Relaxed structures: Ag(111) on NbC(001) (rock salt structure)

The metal film is strained to fit the substrate, and the learned potential PET-MAD placed it. DFT then relaxed the substrate's upper half and the film's two nearest planes, with the rest of the film rigid.

The substrate's slab alone (40 C and 40 Nb atoms), relaxed in r2SCAN+rVV10:
80
Lattice="3.1645 9.4936 0 -9.4936 3.1645 0 0 0 27.6746" pbc="T T F"
C -6.33 3.163 5.5
C -3.165 3.163 5.5
C -0.001 3.163 5.5
C -6.33 6.328 5.5
C -3.165 6.328 5.5
C -0.001 6.328 5.5
C -6.33 9.492 5.5
C -3.165 9.492 5.5
C -0.001 9.492 5.5
C 3.164 9.492 5.5
Nb -4.747 1.582 5.676
Nb -1.583 1.582 5.676
Nb -7.912 4.746 5.676
Nb -4.747 4.746 5.676
Nb -1.583 4.746 5.676
Nb 1.582 4.746 5.676
Nb -4.747 7.911 5.676
Nb -1.583 7.911 5.676
Nb 1.582 7.911 5.676
Nb -4.747 11.075 5.676
Nb 0 0 7.774
C -4.747 1.582 7.774
C -1.582 1.582 7.774
Nb -6.329 3.164 7.774
Nb -3.164 3.164 7.774
Nb 0 3.164 7.774
C -7.911 4.747 7.774
C -4.747 4.747 7.774
C -1.582 4.747 7.774
C 1.582 4.747 7.774
Nb -6.329 6.329 7.774
Nb -3.165 6.329 7.774
Nb 0 6.329 7.774
C -4.747 7.911 7.774
C -1.582 7.911 7.774
C 1.582 7.911 7.774
Nb -6.329 9.494 7.774
Nb -3.164 9.494 7.774
Nb 0 9.494 7.774
C -4.747 11.076 7.774
Nb -1.583 1.581 9.941
Nb -7.912 4.745 9.941
Nb -4.748 4.745 9.941
Nb -1.583 4.745 9.941
Nb 1.581 4.745 9.941
Nb -4.748 7.91 9.941
Nb -1.583 7.91 9.941
Nb 1.581 7.91 9.941
Nb -4.748 11.074 9.941
Nb -1.583 11.074 9.941
C -6.33 3.163 10.056
C -3.166 3.163 10.056
C -0.001 3.163 10.056
C -6.33 6.328 10.056
C -3.166 6.327 10.056
C -0.001 6.327 10.056
C -6.33 9.492 10.056
C -3.166 9.492 10.056
C -0.001 9.492 10.056
C 3.163 9.492 10.056
Nb -6.33 3.163 12.106
Nb -3.166 3.163 12.106
Nb -0.001 3.163 12.106
Nb -6.33 6.328 12.106
Nb -3.166 6.328 12.106
Nb -0.001 6.328 12.106
Nb -6.33 9.492 12.106
Nb -3.166 9.492 12.106
Nb -0.001 9.492 12.106
Nb 3.163 9.492 12.106
C -1.583 1.581 12.273
C -7.912 4.745 12.273
C -4.748 4.745 12.273
C -1.583 4.745 12.273
C 1.581 4.745 12.273
C -4.748 7.91 12.273
C -1.583 7.91 12.273
C 1.581 7.91 12.273
C -4.748 11.074 12.273
C -1.583 11.074 12.273

The strained film alone (60 Ag atoms), relaxed in r2SCAN+rVV10:
60
Lattice="3.1645 9.4936 0 -9.4936 3.1645 0 0 0 27.6746" pbc="T T F"
Ag -1.216 0.855 14.434
Ag -3.536 2.332 14.434
Ag -1.005 3.597 14.434
Ag -5.857 3.808 14.434
Ag 1.527 4.863 14.434
Ag -3.325 5.074 14.434
Ag -8.178 5.285 14.434
Ag -0.794 6.34 14.434
Ag -5.646 6.551 14.434
Ag 1.738 7.606 14.434
Ag -3.114 7.817 14.434
Ag -0.583 9.083 14.434
Ag -5.435 9.294 14.434
Ag -2.904 10.559 14.434
Ag -5.224 12.036 14.434
Ag -0.28 2.148 16.87
Ag -5.133 2.359 16.87
Ag -2.601 3.625 16.87
Ag -7.453 3.836 16.87
Ag -0.069 4.891 16.87
Ag -4.922 5.102 16.87
Ag -2.39 6.367 16.87
Ag -7.242 6.578 16.87
Ag 0.142 7.633 16.87
Ag -4.711 7.844 16.87
Ag 2.673 8.899 16.87
Ag -2.179 9.11 16.87
Ag -7.031 9.321 16.87
Ag 0.353 10.376 16.87
Ag -4.5 10.587 16.87
Ag -1.872 2.171 19.291
Ag -6.725 2.381 19.291
Ag 0.659 3.436 19.291
Ag -4.193 3.647 19.291
Ag -9.045 3.858 19.291
Ag -1.661 4.913 19.291
Ag -6.514 5.124 19.291
Ag 0.87 6.179 19.291
Ag -3.982 6.39 19.291
Ag -1.45 7.656 19.291
Ag -6.303 7.867 19.291
Ag 1.081 8.922 19.291
Ag -3.771 9.132 19.291
Ag -1.239 10.398 19.291
Ag -6.092 10.609 19.291
Ag -1.169 0.764 21.644
Ag -3.49 2.241 21.644
Ag -0.958 3.507 21.644
Ag -5.81 3.718 21.644
Ag 1.574 4.772 21.644
Ag -3.279 4.983 21.644
Ag -8.131 5.194 21.644
Ag -0.747 6.249 21.644
Ag -5.599 6.46 21.644
Ag 1.784 7.515 21.644
Ag -3.068 7.726 21.644
Ag -0.536 8.992 21.644
Ag -5.388 9.203 21.644
Ag -2.857 10.469 21.644
Ag -5.178 11.945 21.644
